Relaxed surfaces of LaSr7Pt2 (C2)

Miller indices refer to the conventional cell with roughly a = 8.5 Å, b = 15.1 Å, c = 7.1 Å, beta = 92.4°. A slab's termination, or an adsorbate's site, needn't be the most stable one. Unless it was free, the lattice is the bulk crystal's, which may come from another functional.

A (010) slab (2 La, 4 Pt and 14 Sr atoms), relaxed in r2SCAN with the first 8 atoms held:
20
Lattice="7.1056 0 0 -0.3603 8.4466 0 0 0 28.2087" pbc="T T F"
La 0 0 11.467
Sr -0.18 4.223 11.525
Sr 3.312 2.073 12.861
Sr 3.434 6.373 12.861
Sr 6.873 2.098 15.348
Sr -0.128 6.348 15.348
Sr 3.553 0 16.745
Sr 3.373 4.223 16.717
Sr 0.009 2.11 7.934
Sr 6.736 6.336 7.934
Sr 3.553 0 9.211
Sr 3.373 4.223 9.244
Pt 1.621 2.021 10.389
Pt 5.124 6.425 10.389
Pt 5.323 2.196 17.924
Pt 1.422 6.251 17.924
La -0.18 4.223 18.927
Sr 0 0 19.058
Sr 3.586 2.148 20.324
Sr 3.159 6.298 20.324

A (11-1) slab (3 La, 6 Pt and 21 Sr atoms), relaxed in r2SCAN with the first 14 atoms held:
30
Lattice="8.6333 0 0 -3.9912 10.0456 0 0 0 30.46" pbc="T T F"
Sr 7.52 2.451 12.101
Sr 3.3 2.356 12.221
Sr 3.341 8.188 13.029
Sr -0.921 8.102 13.146
Sr 1.255 4.973 14.836
Sr 5.482 4.804 14.882
Pt 3.321 2.75 15.245
Pt 1.234 8.009 15.238
La 5.212 0.73 15.614
Sr 0.993 0.876 15.558
Sr 3.381 7.667 17.31
Sr -0.839 7.571 17.431
Sr 3.193 3.357 18.239
Sr -1.069 3.272 18.356
Sr -1.175 3.113 7.978
Sr 3.232 3.066 8.063
Sr -2.979 9.482 9.544
Sr 1.467 9.811 9.59
Pt 5.384 2.803 10.018
Pt 3.466 7.549 10.109
Sr 1.08 5.776 10.417
La 5.297 5.564 10.609
Sr 1.162 0.158 20.003
Sr 1.395 9.987 20.093
Pt -0.779 7.951 20.377
Pt 1.077 3.168 20.462
La 1.021 5.959 20.739
Sr 5.48 6.218 20.874
Sr 3.243 2.858 22.414
Sr -0.992 2.791 22.504

A (13-1) slab (3 La, 6 Pt and 21 Sr atoms), relaxed in r2SCAN with the first 10 atoms held:
30
Lattice="10.8094 0 0 -1.2463 11.2263 0 0 0 28.5552" pbc="T T F"
Sr 2.741 3.243 13.266
Sr 7.622 8.741 13.292
Sr 3.686 10.736 13.289
Sr 9.839 5.134 13.442
Pt 1.858 5.918 14.314
Pt 7.01 5.923 14.31
La 4.434 6.642 15.111
Sr 10.561 1.031 15.266
Sr 6.651 3.055 15.282
Sr 0.748 8.537 15.277
Sr 1.502 9.445 7.944
Sr 4.292 1.625 9.726
Sr 9.144 7.276 9.688
Sr 5.458 9.343 9.693
Pt 2.619 10.046 10.542
Pt 8.293 9.946 10.628
Sr 8.629 1.504 11.259
Sr 2.287 7.157 11.536
La 0.012 10.551 11.519
Sr 6.081 5.145 11.621
Sr 1.211 4.66 17.033
Sr 8.15 6.639 16.954
Sr 3.437 1.144 17.174
Sr 5.719 10.268 17.266
Pt 6.28 1.89 18.001
Pt 0.616 1.816 18.075
La 8.8 2.491 18.732
Sr 5.15 4.511 18.907
Sr -0.984 10.216 18.892
Sr 1.667 2.563 20.68
